Relaxed crystal structures

UH8C6O6 (P-1), relaxed in r2SCAN:
{"group": "P-1", "cell": {"a": 5.89, "b": 8.786, "c": 9.434, "alpha": 88.35, "beta": 77.49, "gamma": 82.31}, "sites": [["U", "2i", 0.0557, 0.0171, 0.2717], ["H", "2i", 0.0397, 0.4887, 0.8352], ["H", "2i", 0.1924, 0.3673, 0.6281], ["H", "2i", 0.1987, 0.5911, 0.9277], ["H", "2i", 0.3095, 0.5384, 0.4123], ["H", "2i", 0.3418, 0.3477, 0.0457], ["H", "2i", 0.4544, 0.2472, 0.5765], ["H", "2i", 0.4263, 0.3412, 0.8542], ["H", "2i", 0.4308, 0.5876, 0.6445], ["C", "2i", 0.1039, 0.4912, 0.9353], ["C", "2i", 0.1701, 0.201, 0.9421], ["C", "2i", 0.216, 0.2309, 0.4461], ["C", "2i", 0.2763, 0.3471, 0.9462], ["C", "2i", 0.3266, 0.3267, 0.5328], ["C", "2i", 0.4409, 0.4578, 0.4515], ["O", "2i", 0.0718, 0.1811, 0.8391], ["O", "2i", 0.1059, 0.1217, 0.5104], ["O", "2i", 0.1825, 0.1026, 0.0415], ["O", "2i", 0.227, 0.2489, 0.3129], ["O", "2i", 0.2177, 0.8664, 0.7138], ["O", "2i", 0.3289, 0.9005, 0.2626]]}

Mg2Mn6CN (P4/mmm), relaxed in r2SCAN:
{"group": "P4/mmm", "cell": {"a": 4.114, "c": 7.882}, "sites": [["Mn", "2e", 0, 0.5, 0.5], ["Mn", "2f", 0, 0.5, 0], ["Mn", "2g", 0, 0, 0.2512], ["Mg", "2h", 0.5, 0.5, 0.247], ["C", "1a", 0, 0, 0], ["N", "1b", 0, 0, 0.5]]}

Cs2MnFe(CN)6 (Fm-3m), relaxed in r2SCAN:
{"group": "Fm-3m", "cell": {"a": 10.488}, "sites": [["Cs", "8c", 0.25, 0.25, 0.25], ["Mn", "4a", 0, 0, 0], ["Fe", "4b", 0.5, 0.5, 0.5], ["C", "24e", 0.3211, 0, 0], ["N", "24e", 0.2096, 0, 0]]}

Y2FeC2 (Pnma), relaxed in r2SCAN:
{"group": "Pnma", "cell": {"a": 6.297, "b": 5.053, "c": 9.725}, "sites": [["Y", "4c", 0.8176, 0.25, 0.0557], ["Y", "4c", 0.4753, 0.25, 0.7832], ["Fe", "4c", 0.2705, 0.25, 0.1436], ["C", "4c", 0.0355, 0.25, 0.2616], ["C", "4c", 0.1937, 0.25, 0.9606]]}

Y2FeC2 (C2/m), no spin, relaxed in r2SCAN:
{"group": "C2/m", "cell": {"a": 10.864, "b": 5.008, "c": 6.752, "beta": 122.31}, "sites": [["Y", "4i", 0.0452, 0, 0.2851], ["Y", "4i", 0.3183, 0, 0.8939], ["Fe", "4i", 0.3728, 0, 0.3677], ["C", "4i", 0.1855, 0, 0.1094], ["C", "4i", 0.482, 0, 0.6945]]}
